Relaxed structures from a DFT study of these cases:
- an In vacancy with added 2 H near the interface of amorphous Al2O3 on amorphous In3GaZn2O8
- an In vacancy near the interface of amorphous Al2O3 on amorphous In3GaZn2O8

They can include metastable forms and reference structures, such as a clean host or a free molecule. Learned potentials proposed many of the starting structures, and made any amorphous part.

A periodic cell (Al52Ga10H2In29O158Zn20, net moment 1 μB), relaxed in r2SCAN:
271
Lattice="11 0 0 0 11 0 0 0 26.1985" pbc="T T T"
O 7.541 9.48 0.243
O 0.333 10.068 0.213
In 8.237 3.528 0.408
In 2.557 3.761 0.646
O 5.542 7.167 0.619
Zn 6.939 0.239 0.828
Zn 3.59 0.35 0.779
O 9.216 5.197 1.023
Ga 5.731 5.279 1.055
In 3.469 7.468 1.114
In 9.389 9.106 1.094
O 5.971 3.197 1.152
O 1.313 7.731 1.164
O 3.852 5.231 1.419
In 0.087 6.029 1.438
Zn 0.049 2.449 1.629
O 9.183 2.257 1.724
O 3.266 9.685 1.747
O 3.283 2.052 1.909
Zn 1.331 9.713 1.971
O 1.032 4.012 2.278
O 5.845 0.125 2.436
O 9.433 7.504 2.435
O 0.862 0.814 2.557
O 8.842 10.531 2.573
Zn 8.449 5.741 2.733
In 5.328 2.132 2.803
O 6.516 5.646 2.766
O 3.925 7.275 3.177
Zn 4.123 5.203 3.426
Ga 10.325 0.115 3.487
Ga 2.335 1.565 3.477
Zn 8.863 2.746 3.55
O 0.556 6.535 3.642
O 0.236 9.461 3.642
In 4.269 9.476 3.59
O 7.156 1.982 3.95
O 9.432 4.523 4.032
O 4.708 3.54 4.202
Ga 10.168 7.755 4.155
O 6.141 8.936 4.212
In 7.254 10.714 4.17
O 3.551 0.404 4.279
In 0.64 4.459 4.338
Zn 2.301 7.146 4.308
O 10.032 1.502 4.608
In 6.4 6.902 4.596
O 2.655 5.314 4.835
O 1.763 2.603 4.889
O 8.517 7.145 5.046
O 2.937 8.74 5.236
Zn 1.161 9.503 5.399
In 6.312 2.894 5.644
O 8.8 10.159 5.614
O 6.828 5.013 5.709
O 10.813 8.134 5.925
O 6.322 0.513 5.995
Zn 4.293 0.542 6.065
In 8.944 5.02 6.083
In 3.142 3.938 6.217
O 0.1 4.873 6.329
O 5.159 6.974 6.309
In 9.16 1.051 6.477
Zn 1.195 1.608 6.529
O 4.505 2.423 6.624
O 8.149 2.97 6.741
In 8.825 8.429 6.918
O 1.211 10.678 6.879
Zn 0.37 6.606 7.085
In 3.879 8.301 7.156
Zn 5.85 5.509 7.354
O 10.629 1.954 7.538
O 4.28 10.346 7.622
O 2.115 2.891 7.733
O 9.355 6.454 7.676
O 1.766 7.797 7.886
In 6.408 10.768 8.022
O 4.186 4.763 8.158
O 7.153 8.763 8.157
Ga 0.937 9.506 8.243
O 8.345 0.565 8.371
In 4 2.61 8.721
O 10.177 9.193 8.815
O 5.948 1.757 8.892
In 7.8 2.779 8.851
O 6.863 4.811 8.919
In 0.377 3.061 9.082
Zn 8.63 5.638 9.285
O 4.285 8.106 9.277
O 9.458 3.877 9.704
Zn 2.339 7.559 9.83
O 1.778 9.705 9.892
In 3.91 10.169 9.911
O 3.205 1.145 9.979
In 9.289 0.055 10.129
In 4.979 5.201 10.138
In 6.471 8.245 10.149
O 6.014 10.338 10.228
O 10.809 1.406 10.41
O 1.825 3.78 10.384
O 8.545 7.215 10.445
Ga 10.18 8.057 10.355
O 0.591 6.942 10.634
Zn 1.458 0.506 10.676
O 4.652 3.249 10.762
Zn 5.968 1.569 10.892
O 7.966 1.645 10.859
O 3.207 6.253 11.059
O 6.046 6.523 11.235
O 9.919 9.544 11.52
Ga 2.993 2.793 11.562
H 3.664 6.756 11.749
In 9.283 2.886 11.826
In 1.359 5.299 11.84
O 3.846 9.694 12.05
Zn 7.831 6.329 12.106
O 2.101 1.343 12.319
O 10.876 3.92 12.461
O 6.556 8.757 12.516
O 8.046 4.498 12.621
O 5.356 1.239 12.695
Zn 5.537 10.348 12.76
O 2.866 4.119 12.857
O 10.034 1.358 13.326
Ga 9.96 8.998 13.282
H 4.448 7.615 13.448
O 8.689 7.602 13.439
Ga 0.859 1.424 13.624
In 2.525 9.424 13.563
O 0.663 8.362 13.714
O 3.608 7.467 13.904
O 0.841 5.664 13.991
Ga 5.888 2.088 14.195
O 5.72 3.934 14.225
Al 10.97 4.175 14.184
Zn 3.951 4.671 14.212
Al 7.573 4.196 14.285
O 7.702 2.4 14.498
O 1.353 10.898 14.527
In 7.168 8.51 14.579
O 6.268 10.384 14.659
O 0.94 2.846 14.783
O 9.403 9.899 14.819
Al 0.714 7.078 14.935
O 9.472 4.435 15.112
In 9.161 1.074 15.226
O 7.321 5.693 15.356
O 3.071 9.318 15.646
O 5.238 1.569 15.904
O 4.079 5.745 15.884
O 10.191 7.239 15.853
Al 3.682 7.61 15.854
O 5.643 7.664 15.911
Al 8.986 5.934 15.997
O 1.962 6.859 16.121
Al 1.843 10.481 16.215
Al 6.114 0.05 16.265
O 2.991 3.503 16.339
Al 9.765 8.952 16.314
Al 5.799 5.827 16.379
Al 1.259 2.622 16.548
O 8.082 8.465 16.628
O 10.402 2.02 16.733
Al 2.39 5.169 16.665
O 7.803 0.374 16.763
O 2.076 1.091 16.853
Al 4.531 2.858 16.946
O 0.303 9.691 16.908
O 0.63 4.321 17.028
O 5.743 4.163 17.215
Al 9.786 3.572 17.365
O 5.486 9.831 17.38
Al 6.538 8.269 17.483
O 8.886 5.154 17.578
O 8.043 2.865 17.812
O 3.856 7.736 17.843
O 6.61 6.41 17.956
Al 7.259 4.423 18.126
O 2.602 10.222 18.193
Al 7.907 1.206 18.323
O 4.215 2.006 18.441
O 2.534 5.315 18.422
Al 4.097 9.386 18.356
Al 0.839 9.615 18.649
Al 2.546 1.106 18.687
O 1.433 2.569 18.743
Al 2.707 6.96 18.945
Al 1.091 4.377 19.053
O 1.321 7.995 19.142
O 6.466 0.599 19.164
O 10.203 3.493 19.171
O 6.809 8.554 19.241
O 9.322 0.871 19.343
O 10.146 9.1 19.252
O 0.03 5.763 19.441
O 0.799 0.209 19.524
Al 10.881 1.845 19.49
Al 7.194 6.819 19.686
O 7.478 4.745 19.872
Al 9.421 5.045 19.933
Al 10.65 7.446 19.899
Al 5.067 1.552 19.963
O 8.906 6.82 20.021
O 4.517 9.366 20.142
Al 6.366 10.005 20.292
Al 9.459 10.35 20.255
O 3.334 0.886 20.39
O 3.414 6.793 20.546
O 1.824 4.312 20.877
O 5.912 6.409 20.866
O 5.893 2.847 20.965
O 7.956 10.222 21.073
O 0.434 1.909 21.236
Al 6.112 4.652 21.318
Al 4.807 7.778 21.309
Al 0.944 0.198 21.436
O 5.548 0.379 21.383
O 2.061 9.829 21.537
Al 3.776 10.496 21.482
O 9.809 4.652 21.623
Al 2.916 5.503 21.632
O 0.127 7.449 21.615
O 10.402 10.412 21.721
O 6.148 8.802 21.973
Al 1.345 3.104 22.072
O 4.337 4.587 22.201
Al 6.482 1.692 22.306
Al 1.674 8.164 22.39
Al 0.077 5.771 22.517
O 3.597 8.278 22.589
O 8.145 2.295 22.689
Al 7.532 9.589 22.665
O 7.155 4.862 22.828
O 1.857 6.306 22.792
O 2.735 2.42 22.997
Al 8.79 4.094 22.965
O 0.607 4.048 23.321
O 3.954 10.922 23.295
O 0.987 0.422 23.421
Al 10.436 10.02 23.426
Al 4.113 3.409 23.512
O 8.959 8.918 23.476
O 6.997 0.093 23.57
O 5.559 2.396 23.687
O 9.795 5.904 23.768
Al 2.618 0.865 23.875
O 0.716 8.81 23.863
O 4.967 6.434 24.077
Al 6.518 5.766 24.236
Al 4.103 7.902 24.22
Al 8.518 1.514 24.268
Al 9.214 7.393 24.423
Al 5.38 10.802 24.357
O 9.81 0.333 24.57
O 9.312 3.367 24.599
O 7.515 7.125 24.838
O 5.343 9.097 24.821
Al 0.044 3.855 24.96
O 3.978 3.396 25.295
Al 0.503 0.61 25.376
O 2.777 8.041 25.355
O 2.322 0.62 25.554
Al 5.656 2.587 25.597
O 6.565 4.613 25.579
Al 0.982 8.408 25.631
O 7.435 1.79 25.661
O 5.158 0.767 25.834
O 10.225 7.773 25.811
Al 6.512 8.217 25.831
O 0.429 2.337 25.863
O 0.989 4.959 25.966

A periodic cell (Al52Ga10H2In29O158Zn20, net moment 1 μB), relaxed in r2SCAN:
271
Lattice="11 0 0 0 11 0 0 0 26.1985" pbc="T T T"
O 7.536 9.482 0.247
O 0.328 10.071 0.212
In 8.242 3.531 0.402
In 2.561 3.777 0.647
O 5.552 7.173 0.628
Zn 6.923 0.238 0.828
Zn 3.579 0.366 0.776
O 9.204 5.205 1.037
Ga 5.737 5.286 1.06
In 3.475 7.481 1.109
In 9.388 9.113 1.092
O 5.973 3.206 1.158
O 1.315 7.736 1.159
O 3.857 5.243 1.423
In 0.08 6.039 1.432
Zn 0.057 2.457 1.623
O 9.189 2.269 1.728
O 3.269 9.701 1.753
O 3.291 2.065 1.915
Zn 1.333 9.717 1.964
O 1.031 4.023 2.28
O 9.437 7.516 2.441
O 5.855 0.135 2.456
O 0.871 0.827 2.559
O 8.848 10.537 2.582
Zn 8.441 5.758 2.745
In 5.335 2.146 2.815
O 6.505 5.659 2.791
O 3.929 7.299 3.174
Zn 4.147 5.228 3.429
Ga 10.332 0.132 3.486
Ga 2.341 1.577 3.482
Zn 8.876 2.766 3.55
O 0.562 6.549 3.642
O 0.245 9.476 3.641
In 4.28 9.491 3.594
O 7.166 2.006 3.959
O 9.43 4.544 4.05
O 4.724 3.562 4.215
Ga 10.182 7.772 4.157
O 6.146 8.955 4.25
In 7.267 10.733 4.183
O 3.562 0.422 4.293
In 0.646 4.476 4.339
Zn 2.307 7.163 4.303
O 10.045 1.521 4.608
In 6.408 6.919 4.634
O 2.668 5.332 4.831
O 1.779 2.619 4.896
O 8.53 7.168 5.058
O 2.946 8.75 5.244
Zn 1.178 9.53 5.39
O 8.818 10.191 5.628
In 6.343 2.937 5.651
O 6.836 5.051 5.773
O 10.837 8.158 5.927
O 6.349 0.545 6.014
Zn 4.331 0.579 6.064
In 8.964 5.051 6.103
In 3.156 3.949 6.204
O 0.124 4.894 6.333
O 5.15 6.973 6.337
In 9.194 1.081 6.488
Zn 1.222 1.628 6.544
O 4.543 2.465 6.643
O 8.176 2.996 6.759
In 8.851 8.457 6.919
O 1.223 10.697 6.88
Zn 0.404 6.627 7.095
In 3.859 8.289 7.173
Zn 5.848 5.558 7.443
O 10.658 1.997 7.547
O 4.312 10.349 7.604
O 2.155 2.909 7.743
O 9.409 6.497 7.677
O 1.78 7.815 7.92
In 6.457 10.792 8.031
O 7.176 8.788 8.149
O 4.172 4.819 8.212
Ga 0.934 9.515 8.231
O 8.383 0.6 8.393
In 4.051 2.662 8.734
O 10.181 9.249 8.834
O 5.983 1.785 8.912
In 7.852 2.797 8.875
O 6.99 4.868 8.861
In 0.421 3.1 9.091
Zn 8.741 5.675 9.296
O 4.301 8.107 9.303
O 9.507 3.901 9.729
In 3.928 10.216 9.785
O 1.802 9.732 9.868
O 3.217 1.172 9.977
Zn 2.287 7.619 9.95
In 6.487 8.211 10.124
In 9.312 0.092 10.168
O 6.004 10.333 10.246
In 4.427 5.333 10.296
O 10.842 1.444 10.416
O 1.871 3.825 10.402
O 8.555 7.25 10.45
Ga 10.171 8.111 10.37
O 0.51 6.932 10.609
Zn 1.463 0.502 10.663
O 4.634 3.298 10.765
O 6.249 6.182 10.755
Zn 5.986 1.671 10.909
O 7.991 1.686 10.876
O 3.095 6.507 11.326
Ga 2.993 2.749 11.561
O 9.89 9.564 11.563
In 9.309 2.928 11.855
In 1.396 5.357 11.9
H 4.071 8.668 11.973
O 3.747 9.591 11.997
Zn 7.928 6.309 12.085
O 2.127 1.277 12.33
O 6.314 8.439 12.341
O 10.858 4.032 12.497
O 8.021 4.493 12.65
Zn 5.734 10.269 12.586
O 5.387 1.151 12.657
O 2.893 4.068 12.849
H 3.555 6.947 13.249
O 10.052 1.385 13.298
Ga 9.911 8.941 13.321
O 8.713 7.508 13.504
Ga 0.865 1.421 13.62
In 2.453 9.436 13.632
O 0.632 8.328 13.723
O 3.49 7.591 13.971
O 0.953 5.631 14.101
Ga 5.92 1.994 14.163
O 5.693 3.829 14.245
Al 10.974 4.203 14.235
Al 7.535 4.158 14.304
Zn 3.847 4.359 14.38
In 6.966 8.275 14.387
O 7.725 2.358 14.476
O 6.343 10.261 14.573
O 1.339 10.914 14.565
O 0.948 2.842 14.771
O 9.459 9.915 14.83
Al 0.747 7.077 14.988
In 9.188 1.036 15.209
O 9.47 4.448 15.174
O 7.267 5.661 15.342
O 3.067 9.329 15.687
O 5.264 1.47 15.873
O 4.031 5.721 15.857
O 10.227 7.227 15.884
Al 3.647 7.592 15.864
O 5.595 7.614 15.904
Al 8.925 6.013 16.005
O 1.944 6.88 16.235
Al 6.165 10.942 16.18
O 3.03 3.475 16.278
Al 9.738 8.928 16.298
Al 1.832 10.473 16.262
Al 5.743 5.784 16.375
Al 1.243 2.602 16.541
O 8.077 8.312 16.557
O 7.825 0.318 16.743
O 10.402 2.024 16.71
Al 2.377 5.157 16.669
O 2.079 1.091 16.862
Al 4.556 2.776 16.918
O 0.285 9.685 16.923
O 0.66 4.308 17.005
O 5.724 4.117 17.195
Al 9.763 3.595 17.298
O 5.505 9.79 17.34
Al 6.541 8.223 17.443
O 8.858 5.168 17.575
O 8.03 2.852 17.766
O 6.568 6.366 17.948
O 3.865 7.72 17.851
Al 7.242 4.41 18.109
O 2.599 10.213 18.198
Al 7.899 1.19 18.287
Al 4.106 9.376 18.327
O 4.211 1.973 18.428
O 2.546 5.283 18.428
Al 2.538 1.095 18.697
O 1.429 2.563 18.74
Al 0.826 9.599 18.656
Al 2.696 6.945 18.928
O 6.465 0.585 19.15
O 10.19 3.49 19.126
Al 1.089 4.365 19.05
O 1.314 7.984 19.152
O 6.812 8.534 19.208
O 9.311 0.866 19.323
O 10.136 9.089 19.26
O 0.028 5.752 19.432
O 0.79 0.205 19.516
Al 10.865 1.846 19.469
Al 7.182 6.8 19.667
O 7.464 4.721 19.86
Al 9.412 5.029 19.906
Al 10.638 7.433 19.893
Al 5.068 1.535 19.955
O 8.895 6.801 20.007
O 4.521 9.363 20.123
Al 9.451 10.351 20.246
Al 6.366 9.989 20.265
O 3.327 0.885 20.396
O 3.405 6.786 20.536
O 1.817 4.307 20.875
O 5.905 6.398 20.855
O 5.88 2.836 20.961
O 7.949 10.211 21.061
O 0.422 1.909 21.221
Al 6.106 4.643 21.307
Al 4.8 7.771 21.288
Al 0.937 0.199 21.423
O 5.546 0.367 21.375
O 2.054 9.827 21.532
Al 3.775 10.486 21.474
O 9.8 4.642 21.605
Al 2.91 5.498 21.624
O 0.112 7.442 21.611
O 10.393 10.418 21.714
O 6.144 8.787 21.959
Al 1.336 3.097 22.065
O 4.332 4.585 22.201
Al 6.473 1.684 22.3
Al 1.665 8.159 22.378
Al 0.069 5.764 22.502
O 3.594 8.275 22.576
O 8.136 2.291 22.686
Al 7.523 9.582 22.653
O 7.147 4.857 22.822
O 1.849 6.304 22.784
O 2.727 2.418 22.997
Al 8.784 4.091 22.954
O 0.598 4.044 23.314
O 3.95 10.918 23.291
O 0.978 0.423 23.417
Al 10.429 10.02 23.417
Al 4.107 3.405 23.509
O 8.951 8.918 23.47
O 6.992 0.09 23.565
O 5.551 2.388 23.687
O 9.788 5.9 23.757
Al 2.612 0.86 23.866
O 0.71 8.809 23.856
O 4.963 6.435 24.089
Al 6.514 5.764 24.23
Al 4.101 7.906 24.209
Al 8.507 1.508 24.263
Al 9.213 7.392 24.414
Al 5.375 10.806 24.355
O 9.802 0.33 24.567
O 9.306 3.368 24.594
O 7.514 7.122 24.834
O 5.343 9.099 24.817
Al 0.041 3.852 24.952
O 3.977 3.398 25.296
O 2.778 8.05 25.35
Al 0.496 0.611 25.366
O 2.316 0.62 25.547
Al 5.656 2.593 25.597
O 6.564 4.613 25.579
Al 0.98 8.41 25.624
O 7.431 1.791 25.663
O 5.157 0.768 25.84
O 10.222 7.772 25.809
Al 6.513 8.217 25.824
O 0.422 2.336 25.859
O 0.98 4.957 25.965

A periodic cell (Al52Ga10H2In29O158Zn20, charge +2, net moment 1 μB), relaxed in r2SCAN:
271
Lattice="11 0 0 0 11 0 0 0 26.1985" pbc="T T T"
O 0.329 10.07 0.22
O 7.527 9.472 0.262
In 8.266 3.51 0.376
In 2.553 3.765 0.64
O 5.559 7.152 0.645
Zn 6.896 0.222 0.829
Zn 3.576 0.351 0.771
O 9.208 5.188 1.039
Ga 5.736 5.262 1.057
In 3.479 7.463 1.107
In 9.382 9.113 1.096
O 5.971 3.197 1.171
O 1.323 7.733 1.176
O 3.855 5.226 1.429
In 0.073 6.045 1.413
Zn 0.049 2.461 1.611
O 9.185 2.251 1.735
O 3.264 9.69 1.749
O 3.297 2.05 1.927
Zn 1.328 9.702 1.964
O 1.032 4.011 2.284
O 5.837 0.118 2.475
O 9.404 7.514 2.454
O 0.857 0.818 2.551
O 8.835 10.526 2.598
Zn 8.434 5.741 2.727
In 5.332 2.141 2.816
O 6.497 5.629 2.806
O 3.928 7.29 3.183
Zn 4.128 5.213 3.415
Ga 10.329 0.129 3.471
Ga 2.332 1.544 3.464
Zn 8.866 2.744 3.547
O 0.54 6.547 3.644
In 4.27 9.477 3.579
O 0.232 9.468 3.654
O 7.159 1.982 3.977
O 9.418 4.521 4.046
O 4.701 3.546 4.248
Ga 10.164 7.766 4.156
In 7.253 10.698 4.164
O 3.514 0.375 4.312
In 0.629 4.477 4.323
Zn 2.288 7.155 4.278
O 6.119 8.937 4.281
O 10.04 1.491 4.632
In 6.398 6.897 4.601
O 2.647 5.322 4.815
O 1.766 2.592 4.882
O 8.513 7.141 5.076
O 2.922 8.728 5.26
Zn 1.161 9.519 5.395
O 8.773 10.145 5.645
In 6.323 2.885 5.665
O 6.822 5.008 5.773
O 10.821 8.139 5.943
O 6.327 0.507 6.016
Zn 4.303 0.493 6.069
In 3.179 3.881 6.106
In 8.952 5.039 6.079
O 0.099 4.878 6.333
O 5.171 6.965 6.346
In 9.133 1.039 6.469
Zn 1.177 1.625 6.495
O 4.504 2.377 6.635
O 8.162 2.977 6.783
In 8.83 8.421 6.921
O 1.164 10.707 6.885
Zn 0.391 6.608 7.082
In 3.845 8.264 7.158
Zn 5.839 5.517 7.394
O 10.63 2.021 7.489
O 2.091 2.904 7.694
O 9.361 6.46 7.696
O 4.283 10.292 7.653
O 1.782 7.795 7.935
In 6.423 10.765 8.023
O 4.153 4.754 8.123
O 7.179 8.761 8.21
Ga 0.941 9.502 8.243
O 8.356 0.591 8.375
In 3.997 2.614 8.696
O 10.177 9.21 8.81
O 5.941 1.762 8.897
In 7.766 2.802 8.881
O 6.774 4.887 9.005
In 0.365 3.108 9.082
Zn 8.6 5.644 9.261
O 4.277 8.025 9.338
O 9.434 3.895 9.685
Zn 2.394 7.529 9.907
O 1.79 9.712 9.888
In 3.908 10.182 9.902
O 3.185 1.174 9.966
In 9.286 0.077 10.137
In 4.786 5.252 10.152
In 6.582 8.322 10.211
O 6.004 10.364 10.2
Ga 10.19 8.088 10.338
O 10.816 1.427 10.365
O 1.838 3.79 10.359
O 8.55 7.211 10.47
O 0.606 6.973 10.594
Zn 1.444 0.498 10.672
O 4.647 3.264 10.741
Zn 5.963 1.579 10.901
O 7.961 1.657 10.86
O 3.21 6.273 11.163
O 6.078 6.486 11.3
Ga 2.992 2.755 11.495
O 9.89 9.555 11.509
In 9.286 2.88 11.847
In 1.379 5.337 11.807
H 5.531 6.918 11.977
O 3.807 9.813 12.023
Zn 8.088 6.281 12.156
O 2.078 1.367 12.303
O 10.85 4.018 12.408
O 6.468 8.75 12.469
O 7.988 4.462 12.57
O 5.343 1.228 12.69
O 2.922 4.126 12.816
Zn 5.488 10.336 12.797
H 3.564 6.923 13.237
O 10.039 1.383 13.3
Ga 9.956 9.029 13.289
O 8.689 7.626 13.437
Ga 0.854 1.42 13.627
In 2.519 9.44 13.559
O 0.649 8.373 13.676
O 3.522 7.581 13.941
O 0.926 5.677 13.977
Al 10.978 4.225 14.143
Ga 5.908 2.062 14.194
O 5.695 3.898 14.211
Al 7.554 4.199 14.264
Zn 3.852 4.401 14.408
O 7.715 2.401 14.461
In 7.097 8.455 14.544
O 1.351 10.911 14.527
O 6.284 10.38 14.629
O 0.972 2.892 14.72
O 9.415 9.932 14.811
Al 0.743 7.1 14.919
O 9.449 4.503 14.983
In 9.148 1.071 15.213
O 7.292 5.713 15.305
O 3.077 9.338 15.643
O 10.193 7.252 15.805
Al 3.655 7.615 15.848
O 5.243 1.552 15.894
O 4.054 5.763 15.869
Al 8.974 5.954 15.942
O 5.623 7.668 15.911
O 3.033 3.525 16.242
O 1.929 6.879 16.171
Al 1.849 10.49 16.227
Al 6.12 0.032 16.256
Al 9.759 8.956 16.294
Al 5.78 5.838 16.362
Al 1.233 2.629 16.503
O 8.07 8.456 16.582
O 10.397 2.06 16.662
Al 2.364 5.189 16.676
O 7.801 0.377 16.754
O 2.072 1.121 16.833
Al 4.552 2.849 16.94
O 0.296 9.7 16.9
O 0.65 4.318 17.001
O 5.751 4.164 17.18
Al 9.777 3.564 17.397
O 5.489 9.826 17.37
O 8.885 5.142 17.505
Al 6.541 8.266 17.476
O 8.043 2.863 17.816
O 3.853 7.739 17.839
O 6.618 6.402 17.938
Al 7.264 4.437 18.104
O 2.597 10.236 18.167
Al 7.9 1.202 18.324
Al 4.093 9.39 18.347
O 4.204 2.024 18.43
O 2.543 5.3 18.427
Al 0.832 9.613 18.642
Al 2.539 1.113 18.683
O 1.422 2.568 18.745
Al 2.709 6.957 18.939
Al 1.111 4.366 19.082
O 1.321 7.993 19.138
O 6.457 0.597 19.158
O 10.199 3.489 19.18
O 6.819 8.55 19.231
O 10.144 9.093 19.246
O 9.326 0.865 19.332
O 0.802 0.205 19.527
Al 10.883 1.839 19.514
O 0.035 5.747 19.456
Al 7.2 6.814 19.678
O 7.49 4.75 19.855
Al 10.655 7.442 19.888
Al 5.063 1.555 19.952
Al 9.421 5.037 19.97
O 8.916 6.813 20.02
O 4.519 9.368 20.135
Al 6.366 10 20.29
Al 9.458 10.343 20.251
O 3.342 0.885 20.375
O 3.418 6.787 20.538
O 1.835 4.298 20.878
O 5.917 6.408 20.861
O 5.887 2.856 20.951
O 7.956 10.221 21.073
O 0.435 1.901 21.249
Al 6.106 4.657 21.318
Al 4.806 7.777 21.3
Al 0.943 0.187 21.443
O 5.55 0.384 21.386
O 2.072 9.829 21.544
Al 3.784 10.503 21.479
Al 2.925 5.497 21.625
O 0.138 7.436 21.61
O 9.799 4.638 21.653
O 10.405 10.392 21.718
O 6.144 8.804 21.967
Al 1.359 3.091 22.08
O 4.339 4.586 22.209
Al 6.46 1.707 22.288
Al 1.688 8.168 22.396
Al 0.081 5.754 22.541
O 3.602 8.258 22.591
O 8.133 2.258 22.69
Al 7.538 9.57 22.662
O 7.155 4.842 22.827
O 1.857 6.306 22.777
O 2.745 2.403 22.997
Al 8.765 4.026 22.96
O 0.633 4.048 23.323
O 3.958 10.91 23.299
O 0.982 0.411 23.426
Al 10.438 10.005 23.425
Al 4.112 3.405 23.519
O 8.962 8.901 23.477
O 7.017 0.072 23.598
O 5.558 2.387 23.691
O 9.849 5.917 23.81
Al 2.617 0.851 23.877
O 0.717 8.797 23.866
O 4.976 6.42 24.105
Al 6.528 5.748 24.242
Al 4.109 7.888 24.222
Al 8.445 1.405 24.253
Al 9.225 7.388 24.441
Al 5.38 10.788 24.365
O 9.799 0.307 24.572
O 9.306 3.377 24.595
O 5.347 9.083 24.83
Al 0.033 3.869 24.949
O 7.526 7.106 24.851
O 3.98 3.39 25.304
Al 0.49 0.615 25.37
O 2.78 8.033 25.357
O 2.311 0.626 25.557
Al 5.659 2.589 25.605
O 6.567 4.587 25.583
Al 0.986 8.409 25.636
O 7.427 1.773 25.673
O 5.157 0.757 25.846
O 10.228 7.771 25.84
Al 6.516 8.198 25.835
O 0.417 2.344 25.857
O 0.986 4.959 25.971
